Relaxed structures: Pna21 ZnSiN2(010) on Pnma Ca2Ge(001)

3 cells of ZnSiN2(010) on 2 of Ca2Ge(001), with [001] along [010]; the film is strained by −2.9% and −3.9% in the plane and +2.8% along its normal. The learned potential PET-MAD placed the film on the substrate, for up to three pairs of terminations. DFT then relaxed up to 6 Å on each side of the interface, with the rest of the substrate held and the rest of the film rigid, and the same atoms of each slab alone.

The interface (40 Ca, 20 Ge, 72 N, 36 Si and 36 Zn atoms), relaxed in r2SCAN+rVV10:
204
Lattice="4.8228 0 0 0 15.2309 0 0 0 53.76" pbc="T T F"
Ca 3.617 3.532 6.604
Ca 3.617 11.148 6.604
Ge 1.203 1.95 7.263
Ca 1.197 6.615 7.263
Ge 1.203 9.566 7.263
Ca 1.197 14.23 7.263
Ca 3.615 1.082 8.765
Ca 3.615 8.698 8.765
Ge 3.609 5.694 8.888
Ge 3.609 13.31 8.888
Ca 1.204 3.701 9.654
Ca 1.204 11.317 9.654
Ca 1.208 7.516 10.933
Ca 1.208 15.131 10.933
Ge 3.617 1.931 11.613
Ge 3.617 9.546 11.613
Ca 3.617 4.983 11.854
Ca 3.617 12.598 11.854
Ca 1.206 2.633 13.227
Ca 1.206 10.248 13.227
Ge 1.206 5.685 13.468
Ge 1.206 13.3 13.468
Ca 3.617 0.141 14.145
Ca 3.617 7.756 14.145
Ca 3.617 3.948 15.435
Ca 3.617 11.564 15.435
Ge 1.206 1.877 16.112
Ge 1.206 9.493 16.112
Ca 1.206 6.44 16.353
Ca 1.206 14.056 16.353
Ca 3.617 1.175 17.726
Ca 3.617 8.79 17.726
Ge 3.617 5.738 17.967
Ge 3.617 13.354 17.967
Ca 1.206 3.667 18.644
Ca 1.206 11.283 18.644
Ca 1.206 7.475 19.934
Ca 1.206 15.09 19.934
Ge 3.617 1.931 20.611
Ge 3.617 9.546 20.611
Ca 3.617 4.983 20.852
Ca 3.617 12.598 20.852
Ca 1.206 2.633 22.225
Ca 1.206 10.248 22.225
Ge 1.206 5.685 22.466
Ge 1.206 13.3 22.466
Ca 3.617 7.823 23.044
Ca 3.604 0.096 23.373
Ca 3.622 3.928 24.243
Ca 3.615 11.679 24.476
Ge 1.257 9.452 25.029
Ge 1.251 1.862 25.176
Ca 1.223 6.573 25.167
Ge 3.622 5.606 26.696
Ca 3.638 8.479 26.745
Ca 3.672 1.97 27.025
Ca 1.109 14.699 27.098
Ca 1.16 4.282 27.255
Ca 1.02 10.852 27.517
Ge 3.373 12.369 27.738
N 4.121 3.154 29.007
N 4.029 8.453 28.995
N 4.3 13.32 29.149
Si 3.588 4.796 29.156
Si 3.764 15.025 29.159
N 1.893 4.822 29.444
Zn 1.079 8.19 29.407
Si 3.522 10.033 29.402
Zn 1.451 13.134 29.381
N 2.027 15.072 29.422
N 1.831 10.011 29.543
Zn 1.101 3 29.646
N 4.311 5.522 30.59
N 4.415 0.383 30.694
Zn 3.633 7.404 30.75
Zn 3.697 2.259 30.821
Si 1.202 5.559 30.829
N 4.298 10.63 30.812
Si 1.3 0.431 30.873
Zn 3.716 12.543 30.923
N 1.668 7.216 31.041
Si 1.185 10.668 30.98
N 1.762 2.079 31.169
N 1.733 12.287 31.161
N 1.649 4.691 32.284
N 1.725 14.828 32.338
Zn 3.655 4.828 32.429
N 1.645 9.742 32.362
Si 1.236 3.027 32.53
Si 1.204 8.082 32.497
Zn 3.63 9.871 32.547
Si 1.255 13.192 32.55
Zn 3.711 14.995 32.481
N 4.318 7.976 32.638
N 4.35 2.935 32.658
N 4.375 13.107 32.717
N 1.922 7.452 33.926
N 1.943 2.406 33.956
N 1.946 12.534 33.969
Zn 1.267 0.509 34.096
Si 3.652 2.294 34.1
Zn 1.246 5.566 34.09
Si 3.633 7.354 34.094
Zn 1.249 10.657 34.12
Si 3.65 12.442 34.118
N 4.103 0.639 34.285
N 4.082 5.696 34.266
N 4.094 10.784 34.29
N 4.095 3.171 35.528
N 4.095 8.248 35.528
N 4.095 13.325 35.528
Zn 1.255 3.049 35.715
Si 3.644 4.826 35.708
Zn 1.255 8.126 35.715
Si 3.644 9.903 35.708
Zn 1.255 13.203 35.715
Si 3.644 14.98 35.708
N 1.94 4.93 35.883
N 1.94 10.007 35.883
N 1.94 15.084 35.883
N 4.351 0.389 37.139
N 4.351 5.465 37.139
N 4.351 10.542 37.139
Si 1.233 0.491 37.314
Zn 3.664 2.269 37.307
Si 1.233 5.568 37.314
Zn 3.664 7.346 37.307
Si 1.233 10.645 37.314
Zn 3.664 12.424 37.307
N 1.681 2.147 37.493
N 1.681 7.224 37.493
N 1.681 12.301 37.493
N 1.682 4.686 38.737
N 1.682 9.763 38.737
N 1.682 14.839 38.737
Si 1.232 3.031 38.917
Zn 3.665 4.809 38.924
Si 1.232 8.107 38.917
Zn 3.665 9.886 38.924
Si 1.232 13.184 38.917
Zn 3.665 14.963 38.924
N 4.35 2.926 39.09
N 4.35 8.003 39.09
N 4.35 13.08 39.09
N 1.938 2.39 40.347
N 1.938 7.467 40.347
N 1.938 12.544 40.347
Zn 1.255 0.509 40.514
Si 3.643 2.288 40.522
Zn 1.255 5.586 40.514
Si 3.643 7.365 40.522
Zn 1.255 10.663 40.514
Si 3.643 12.442 40.522
N 4.095 0.634 40.703
N 4.095 5.711 40.703
N 4.095 10.788 40.703
N 4.095 3.171 41.944
N 4.095 8.248 41.944
N 4.095 13.325 41.944
Zn 1.256 3.046 42.125
Si 3.64 4.826 42.124
Zn 1.256 8.123 42.125
Si 3.64 9.902 42.124
Zn 1.256 13.2 42.125
Si 3.64 14.979 42.124
N 1.932 4.929 42.29
N 1.932 10.006 42.29
N 1.932 15.083 42.29
N 4.34 0.377 43.563
N 4.34 5.453 43.563
N 4.34 10.53 43.563
Si 1.225 0.485 43.724
Zn 3.663 2.257 43.676
Si 1.225 5.562 43.724
Zn 3.663 7.334 43.676
Si 1.225 10.639 43.724
Zn 3.663 12.411 43.676
N 1.681 2.144 43.897
N 1.681 7.221 43.897
N 1.681 12.298 43.897
N 1.681 4.683 45.145
N 1.681 9.76 45.145
N 1.681 14.837 45.145
Si 1.25 3.033 45.332
Si 1.25 8.11 45.332
Si 1.25 13.187 45.332
Zn 3.655 4.772 45.39
Zn 3.655 9.848 45.39
Zn 3.655 14.925 45.39
N 4.36 2.93 45.484
N 4.36 8.007 45.484
N 4.36 13.084 45.484
Si 3.552 2.014 46.649
Si 3.552 7.091 46.649
Si 3.552 12.168 46.649
N 1.944 2.389 46.757
N 1.944 7.466 46.757
N 1.944 12.543 46.757
Zn 1.15 0.58 46.88
Zn 1.15 5.657 46.88
Zn 1.15 10.734 46.88
N 4.09 0.553 47.173
N 4.09 5.63 47.173
N 4.09 10.707 47.173

The strained slab of Pna21 ZnSiN2(010) alone (72 N, 36 Si and 36 Zn atoms), relaxed in r2SCAN+rVV10:
144
Lattice="4.8228 0 0 0 15.2309 0 0 0 32" pbc="T T F"
N 4.099 3.095 6.931
N 4.099 8.172 6.931
N 4.099 13.249 6.931
Zn 1.166 3.122 7.218
Zn 1.166 8.199 7.218
Zn 1.166 13.276 7.218
N 1.957 4.936 7.347
N 1.958 10.013 7.347
N 1.957 15.09 7.347
Si 3.566 4.561 7.445
Si 3.566 9.638 7.445
Si 3.566 14.715 7.445
N 4.375 0.401 8.618
N 4.375 5.477 8.618
N 4.375 10.555 8.618
Zn 3.675 2.249 8.723
Zn 3.675 7.326 8.723
Zn 3.675 12.403 8.723
Si 1.264 0.509 8.768
Si 1.264 5.586 8.768
Si 1.264 10.663 8.768
N 1.699 2.16 8.96
N 1.699 7.237 8.96
N 1.699 12.314 8.96
N 1.696 4.7 10.21
N 1.696 9.777 10.21
N 1.696 14.854 10.21
Si 1.243 3.04 10.384
Zn 3.68 4.813 10.43
Si 1.243 8.117 10.384
Zn 3.68 9.89 10.43
Si 1.243 13.194 10.384
Zn 3.68 14.967 10.43
N 4.359 2.928 10.55
N 4.359 8.005 10.55
N 4.359 13.082 10.55
N 1.951 2.404 11.82
N 1.951 7.481 11.82
N 1.951 12.558 11.82
Zn 1.273 0.519 11.985
Si 3.657 2.3 11.987
Zn 1.273 5.596 11.985
Si 3.657 7.377 11.987
Zn 1.273 10.673 11.985
Si 3.657 12.454 11.987
N 4.112 0.645 12.175
N 4.112 5.722 12.175
N 4.112 10.799 12.175
N 4.109 3.181 13.412
N 4.109 8.258 13.412
N 4.109 13.335 13.412
Zn 1.269 3.059 13.6
Si 3.658 4.836 13.592
Zn 1.269 8.136 13.6
Si 3.658 9.913 13.592
Zn 1.269 13.213 13.6
Si 3.658 14.99 13.592
N 1.953 4.94 13.767
N 1.953 10.017 13.767
N 1.953 15.094 13.767
N 4.364 0.399 15.023
N 4.364 5.476 15.023
N 4.364 10.553 15.023
Si 1.247 0.501 15.198
Zn 3.678 2.279 15.191
Si 1.247 5.578 15.198
Zn 3.678 7.356 15.191
Si 1.247 10.655 15.198
Zn 3.678 12.433 15.191
N 1.695 2.157 15.378
N 1.695 7.234 15.378
N 1.695 12.311 15.378
N 1.696 4.696 16.622
N 1.696 9.773 16.622
N 1.696 14.849 16.622
Si 1.246 3.041 16.801
Zn 3.679 4.818 16.809
Si 1.246 8.117 16.801
Zn 3.679 9.895 16.809
Si 1.246 13.194 16.801
Zn 3.679 14.973 16.809
N 4.364 2.936 16.974
N 4.364 8.013 16.974
N 4.364 13.09 16.974
N 1.952 2.4 18.232
N 1.952 7.477 18.232
N 1.952 12.554 18.232
Zn 1.269 0.519 18.398
Si 3.657 2.298 18.406
Zn 1.269 5.596 18.398
Si 3.657 7.375 18.406
Zn 1.269 10.673 18.398
Si 3.657 12.452 18.406
N 4.109 0.644 18.587
N 4.109 5.721 18.587
N 4.109 10.798 18.587
N 4.109 3.181 19.828
N 4.109 8.258 19.828
N 4.109 13.335 19.828
Zn 1.27 3.055 20.01
Si 3.654 4.836 20.009
Zn 1.27 8.132 20.01
Si 3.654 9.912 20.009
Zn 1.27 13.21 20.01
Si 3.654 14.989 20.009
N 1.946 4.939 20.175
N 1.946 10.016 20.175
N 1.946 15.093 20.175
N 4.353 0.387 21.448
N 4.353 5.463 21.448
N 4.353 10.54 21.448
Si 1.239 0.495 21.608
Zn 3.677 2.267 21.561
Si 1.239 5.572 21.608
Zn 3.677 7.344 21.561
Si 1.239 10.649 21.608
Zn 3.677 12.421 21.561
N 1.694 2.154 21.781
N 1.694 7.231 21.781
N 1.694 12.308 21.781
N 1.695 4.693 23.03
N 1.695 9.77 23.03
N 1.695 14.847 23.03
Si 1.263 3.043 23.217
Si 1.263 8.12 23.217
Si 1.263 13.197 23.217
Zn 3.669 4.782 23.274
Zn 3.669 9.858 23.274
Zn 3.669 14.935 23.274
N 4.373 2.94 23.369
N 4.373 8.017 23.369
N 4.373 13.094 23.369
Si 3.566 2.024 24.534
Si 3.566 7.101 24.534
Si 3.566 12.178 24.534
N 1.957 2.399 24.641
N 1.957 7.476 24.641
N 1.957 12.553 24.641
Zn 1.164 0.59 24.765
Zn 1.164 5.667 24.765
Zn 1.164 10.744 24.765
N 4.103 0.563 25.058
N 4.103 5.64 25.058
N 4.103 10.717 25.058

The interface (40 Ca, 20 Ge, 72 N, 36 Si and 36 Zn atoms), relaxed in r2SCAN+rVV10:
204
Lattice="4.8228 0 0 0 15.2309 0 0 0 53.76" pbc="T T F"
Ca 3.617 3.532 6.522
Ca 3.617 11.148 6.522
Ge 1.203 1.95 7.181
Ca 1.197 6.615 7.18
Ge 1.203 9.566 7.181
Ca 1.197 14.23 7.18
Ca 3.615 1.082 8.683
Ca 3.615 8.698 8.683
Ge 3.609 5.694 8.805
Ge 3.609 13.31 8.805
Ca 1.204 3.701 9.572
Ca 1.204 11.317 9.572
Ca 1.208 7.516 10.851
Ca 1.208 15.131 10.851
Ge 3.617 1.931 11.53
Ge 3.617 9.546 11.53
Ca 3.617 4.983 11.771
Ca 3.617 12.598 11.771
Ca 1.206 2.633 13.145
Ca 1.206 10.248 13.145
Ge 1.206 5.685 13.386
Ge 1.206 13.3 13.386
Ca 3.617 0.141 14.063
Ca 3.617 7.756 14.063
Ca 3.617 3.948 15.353
Ca 3.617 11.564 15.353
Ge 1.206 1.877 16.03
Ge 1.206 9.493 16.03
Ca 1.206 6.44 16.271
Ca 1.206 14.056 16.271
Ca 3.617 1.175 17.644
Ca 3.617 8.79 17.644
Ge 3.617 5.738 17.885
Ge 3.617 13.354 17.885
Ca 1.206 3.667 18.562
Ca 1.206 11.283 18.562
Ca 1.206 7.475 19.852
Ca 1.206 15.09 19.852
Ge 3.617 1.931 20.529
Ge 3.617 9.546 20.529
Ca 3.617 4.983 20.77
Ca 3.617 12.598 20.77
Ca 1.206 2.633 22.143
Ca 1.206 10.248 22.143
Ge 1.206 5.685 22.384
Ge 1.206 13.3 22.384
Ca 3.641 0.155 23.065
Ca 3.602 7.748 23.136
Ca 3.63 11.54 24.13
Ca 3.565 3.768 24.407
Ge 1.112 1.779 24.912
Ge 1.356 9.372 24.989
Ca 1.248 14.022 25.204
Ca 1.169 6.527 25.751
Ge 3.703 12.945 26.585
Ca 3.809 9.62 26.798
Ca 3.599 0.565 27.027
Ca 1.176 2.805 27.567
Ge 3.427 5.957 27.832
Ca 1.276 12.089 27.873
N 4.455 0.433 29.136
N 4.587 4.939 29.064
N 4.377 10.094 29.059
Zn 3.692 13.721 29.137
Si 1.354 0.168 29.246
Zn 3.71 8.088 29.277
Si 1.476 5.08 29.393
Zn 3.802 3.148 29.547
N 1.704 13.674 29.53
N 1.901 3.419 29.648
N 1.806 8.405 29.654
Si 1.041 9.849 29.733
N 1.716 11.09 30.667
N 1.828 0.888 30.832
Zn 3.691 10.961 30.825
N 1.836 5.906 30.867
Si 1.26 12.791 30.92
Zn 3.808 0.732 30.974
Zn 3.855 5.719 30.973
Si 1.345 7.54 31.047
Si 1.403 2.521 31.059
N 4.37 12.83 31.062
N 4.454 7.636 31.172
N 4.532 2.638 31.27
N 1.996 13.287 32.399
N 2.091 3.16 32.496
N 2.03 8.242 32.458
Si 3.708 13.419 32.548
Zn 1.387 5.013 32.637
Si 3.743 8.341 32.584
Zn 1.345 10.134 32.608
Zn 1.354 15.21 32.555
Si 3.788 3.264 32.666
N 4.176 10.018 32.705
N 4.228 4.927 32.804
N 4.188 15.062 32.769
N 4.202 7.48 34.02
N 4.18 12.537 33.983
N 4.223 2.365 34.068
Si 3.749 0.709 34.193
Zn 1.376 2.48 34.233
Si 3.756 5.823 34.207
Zn 1.359 7.585 34.227
Si 3.748 10.882 34.173
Zn 1.342 12.676 34.196
N 2.045 0.6 34.366
N 2.054 5.714 34.385
N 2.041 10.774 34.363
N 4.456 0.087 35.627
N 4.456 5.163 35.627
N 4.456 10.241 35.627
Zn 3.769 3.283 35.795
Si 1.338 5.061 35.802
Zn 3.769 8.36 35.795
Si 1.338 10.138 35.802
Zn 3.769 13.437 35.795
Si 1.338 15.215 35.802
N 1.786 3.405 35.982
N 1.786 8.482 35.982
N 1.786 13.559 35.982
N 1.787 0.866 37.225
N 1.787 5.943 37.225
N 1.787 11.021 37.225
Zn 3.77 0.743 37.412
Si 1.337 2.522 37.405
Zn 3.77 5.821 37.412
Si 1.337 7.598 37.405
Zn 3.77 10.898 37.412
Si 1.337 12.675 37.405
N 4.455 2.626 37.578
N 4.455 7.703 37.578
N 4.455 12.78 37.578
N 2.043 3.162 38.835
N 2.043 8.239 38.835
N 2.043 13.316 38.835
Si 3.748 3.264 39.01
Zn 1.36 5.043 39.002
Si 3.748 8.341 39.01
Zn 1.36 10.12 39.002
Si 3.748 13.418 39.01
Zn 1.36 15.197 39.002
N 4.2 4.918 39.191
N 4.2 9.995 39.191
N 4.2 15.072 39.191
N 4.2 2.381 40.432
N 4.2 7.458 40.432
N 4.2 12.535 40.432
Si 3.749 0.726 40.611
Zn 1.361 2.503 40.619
Si 3.749 5.803 40.611
Zn 1.361 7.58 40.619
Si 3.749 10.88 40.611
Zn 1.361 12.657 40.619
N 2.045 0.622 40.787
N 2.045 5.699 40.787
N 2.045 10.776 40.787
N 4.456 0.087 42.043
N 4.456 5.163 42.043
N 4.456 10.241 42.043
Zn 3.771 3.284 42.197
Si 1.34 5.059 42.219
Zn 3.771 8.361 42.197
Si 1.34 10.136 42.219
Zn 3.771 13.438 42.197
Si 1.34 15.213 42.219
N 1.789 3.402 42.387
N 1.789 8.479 42.387
N 1.789 13.556 42.387
N 1.781 0.86 43.649
N 1.781 5.937 43.649
N 1.781 11.014 43.649
Zn 3.767 0.764 43.785
Si 1.335 2.52 43.809
Zn 3.767 5.841 43.785
Si 1.335 7.597 43.809
Zn 3.767 10.918 43.785
Si 1.335 12.674 43.809
N 4.449 2.644 43.978
N 4.449 7.721 43.978
N 4.449 12.798 43.978
N 2.039 3.157 45.244
N 2.039 8.234 45.244
N 2.039 13.311 45.244
Si 3.743 3.275 45.423
Si 3.743 8.352 45.423
Si 3.743 13.429 45.423
Zn 1.361 5.016 45.478
Zn 1.361 10.093 45.478
Zn 1.361 15.17 45.478
N 4.216 4.926 45.587
N 4.216 10.004 45.587
N 4.216 15.08 45.587
Si 3.539 0.877 46.756
N 4.202 2.414 46.839
Si 3.539 5.954 46.756
N 4.202 7.491 46.839
Si 3.539 11.031 46.756
N 4.202 12.568 46.839
Zn 1.283 2.325 46.956
Zn 1.283 7.402 46.956
Zn 1.283 12.479 46.956
N 2.019 0.569 47.272
N 2.019 5.646 47.272
N 2.019 10.723 47.272

The strained slab of Pna21 ZnSiN2(010) alone (72 N, 36 Si and 36 Zn atoms), relaxed in r2SCAN+rVV10:
144
Lattice="4.8228 0 0 0 15.2309 0 0 0 32" pbc="T T F"
N 4.43 0.141 6.931
N 4.43 5.218 6.931
N 4.43 10.295 6.931
Zn 3.71 3.45 7.231
Zn 3.71 8.527 7.231
Zn 3.71 13.604 7.231
N 1.801 3.381 7.358
Si 1.133 4.915 7.43
N 1.801 8.458 7.358
Si 1.133 9.992 7.43
N 1.801 13.535 7.358
Si 1.133 15.069 7.43
N 1.811 0.861 8.611
N 1.811 5.938 8.611
N 1.812 11.015 8.611
Zn 3.781 0.777 8.719
Zn 3.781 5.854 8.719
Zn 3.781 10.931 8.719
Si 1.343 2.514 8.771
Si 1.343 7.591 8.771
Si 1.343 12.668 8.771
N 4.465 2.637 8.958
N 4.465 7.715 8.958
N 4.465 12.791 8.958
N 2.052 3.143 10.221
N 2.052 8.22 10.221
N 2.052 13.297 10.221
Si 3.757 3.272 10.392
Zn 1.37 5.025 10.417
Si 3.757 8.349 10.392
Zn 1.37 10.102 10.417
Si 3.757 13.426 10.392
Zn 1.37 15.179 10.417
N 4.205 4.934 10.555
N 4.205 10.011 10.555
N 4.205 15.088 10.555
N 4.212 2.39 11.816
N 4.212 7.467 11.816
N 4.212 12.544 11.816
Si 3.764 0.732 11.985
Zn 1.372 2.507 12.002
Si 3.764 5.809 11.985
Zn 1.372 7.584 12.002
Si 3.764 10.886 11.985
Zn 1.372 12.661 12.002
N 2.058 0.624 12.166
N 2.058 5.701 12.166
N 2.058 10.778 12.166
N 4.467 0.089 13.42
N 4.467 5.166 13.42
N 4.467 10.243 13.42
Zn 3.78 3.285 13.587
Si 1.349 5.063 13.595
Zn 3.78 8.362 13.587
Si 1.349 10.14 13.595
Zn 3.78 13.439 13.587
Si 1.349 15.217 13.595
N 1.797 3.408 13.774
N 1.797 8.485 13.774
N 1.797 13.562 13.774
N 1.798 0.869 15.018
N 1.798 5.946 15.018
N 1.798 11.023 15.018
Zn 3.781 0.746 15.205
Si 1.348 2.524 15.197
Zn 3.781 5.823 15.205
Si 1.348 7.601 15.197
Zn 3.781 10.9 15.205
Si 1.348 12.678 15.197
N 4.466 2.629 15.371
N 4.466 7.705 15.371
N 4.466 12.782 15.371
N 2.054 3.165 16.628
N 2.054 8.242 16.628
N 2.054 13.319 16.628
Si 3.759 3.266 16.803
Zn 1.371 5.045 16.795
Si 3.759 8.343 16.803
Zn 1.371 10.123 16.795
Si 3.759 13.42 16.803
Zn 1.371 15.2 16.795
N 4.211 4.921 16.983
N 4.211 9.998 16.983
N 4.211 15.075 16.983
N 4.211 2.384 18.224
N 4.211 7.461 18.224
N 4.211 12.538 18.224
Si 3.76 0.729 18.404
Zn 1.371 2.506 18.412
Si 3.76 5.806 18.404
Zn 1.371 7.583 18.412
Si 3.76 10.883 18.404
Zn 1.371 12.66 18.412
N 2.055 0.625 18.579
N 2.055 5.702 18.579
N 2.055 10.779 18.579
N 4.467 0.089 19.835
N 4.467 5.166 19.835
N 4.467 10.243 19.835
Zn 3.781 3.287 19.99
Si 1.351 5.062 20.012
Zn 3.781 8.364 19.99
Si 1.351 10.139 20.012
Zn 3.781 13.441 19.99
Si 1.351 15.216 20.012
N 1.8 3.405 20.18
N 1.8 8.482 20.18
N 1.8 13.559 20.18
N 1.792 0.863 21.442
N 1.792 5.94 21.442
N 1.792 11.017 21.442
Zn 3.777 0.767 21.578
Si 1.346 2.523 21.602
Zn 3.777 5.844 21.578
Si 1.346 7.6 21.602
Zn 3.777 10.921 21.578
Si 1.346 12.677 21.602
N 4.46 2.647 21.771
N 4.46 7.724 21.771
N 4.46 12.801 21.771
N 2.05 3.16 23.037
N 2.05 8.237 23.037
N 2.05 13.314 23.037
Si 3.753 3.278 23.216
Si 3.753 8.355 23.216
Si 3.753 13.432 23.216
Zn 1.372 5.019 23.271
Zn 1.372 10.096 23.271
Zn 1.372 15.173 23.271
N 4.227 4.929 23.38
N 4.227 10.006 23.38
N 4.227 15.083 23.38
Si 3.55 0.88 24.549
Si 3.55 5.957 24.549
Si 3.55 11.034 24.549
N 4.213 2.417 24.631
N 4.213 7.494 24.631
N 4.213 12.571 24.631
Zn 1.294 2.327 24.749
Zn 1.294 7.404 24.749
Zn 1.294 12.481 24.749
N 2.03 0.572 25.064
N 2.03 5.649 25.064
N 2.03 10.726 25.064
